Relaxed surfaces of TcAl6O12 (R-3)

Miller indices refer to the conventional cell with roughly a = 4.7 Å, c = 25.6 Å. A slab's termination, or an adsorbate's site, needn't be the most stable one. Unless it was free, the lattice is the bulk crystal's, which may come from another functional.

A (0001) slab (12 Al, 24 O and 2 Tc atoms, net moment 2 μB), relaxed in r2SCAN with the first 18 atoms held:
38
Lattice="4.7633 0 0 -2.3816 4.1251 0 0 0 31.247" pbc="T T F"
Al 0 2.75 11.573
O 1.559 0.044 12.418
O 3.946 1.328 12.418
O 1.64 2.753 12.418
Tc 2.382 1.375 13.522
O 0.817 1.422 14.627
O -1.559 2.706 14.627
O 0.742 4.122 14.627
Al 0 0 15.472
Al 0 2.75 15.775
O -0.715 1.279 16.72
O 1.632 2.867 16.72
O -0.917 4.105 16.72
Al 2.382 1.375 17.523
Al 0 0 18.077
O 3.096 0.096 18.88
O 0.917 1.395 18.88
O 3.132 2.634 18.88
Al 0 0 8.102
O 1.686 0.045 8.179
O 3.881 1.438 8.179
O 1.577 2.643 8.179
Al 0 2.75 9.021
Al 2.382 1.375 9.32
O 0.72 1.446 10.314
O -1.489 2.778 10.314
O 0.769 4.026 10.314
Al 0 0 11.304
Al 0 2.75 19.68
Al 2.382 1.375 20.194
O -0.745 1.493 21.055
O 1.461 2.734 21.055
O -0.717 4.024 21.055
Al 0 2.75 22.244
Tc 0 0 22.394
O 0.694 1.384 23.221
O -1.53 2.832 23.221
O 0.836 4.034 23.221

A (10-14) slab (18 Al, 36 O and 3 Tc atoms, net moment 3 μB), relaxed in r2SCAN:
57
Lattice="4.7633 0 0 0 10.1709 0 0 0 25.0227" pbc="T T F"
O 3.114 9.224 7.062
O 3.154 3.418 7.36
O 0.403 6.763 7.619
Al 4.296 8.221 7.8
Al 2.203 10.146 8.15
O 1.507 1.648 8.249
O 0.812 4.29 8.434
O 0.598 9.507 8.558
Tc 2.34 3.505 8.812
Al 4.717 5.81 9
Al 0.015 1.107 9.096
O 3.044 5.268 9.376
O 3.781 7.676 9.523
O 3.252 0.089 9.624
O 3.931 2.567 9.648
Al 2.397 6.78 10.339
Al 4.716 9.015 10.418
O 0.776 5.99 10.624
O 0.698 0.706 10.719
O 1.565 3.216 10.68
O 1.625 8.444 10.856
Al 2.353 0.099 11.26
Al 0.007 2.391 11.374
O 4.015 4.036 11.916
O 3.151 1.584 12.031
O 3.16 6.628 11.963
O 3.815 9.142 11.985
Al 2.383 3.307 12.288
Tc 0 5.709 12.511
Al 2.38 8.111 12.734
O 0.948 2.277 13.037
O 1.612 9.835 12.992
O 1.604 4.791 13.059
O 0.748 7.383 13.106
Al 4.756 9.028 13.649
Al 2.41 1.149 13.763
O 3.139 2.975 14.166
O 4.066 0.542 14.304
O 3.199 8.203 14.343
O 3.987 5.429 14.399
Al 0.048 2.404 14.605
Al 2.366 4.639 14.684
O 1.511 1.159 15.398
O 0.833 8.852 15.375
O 0.983 3.743 15.5
O 1.72 6.151 15.646
Al 4.748 0.141 15.926
Al 0.046 5.608 16.023
Tc 2.423 7.914 16.21
O 4.166 1.911 16.464
O 3.952 7.129 16.589
O 3.257 9.771 16.774
Al 2.56 1.273 16.873
Al 0.467 3.198 17.222
O 4.36 4.656 17.404
O 1.61 8.001 17.663
O 1.65 2.195 17.961
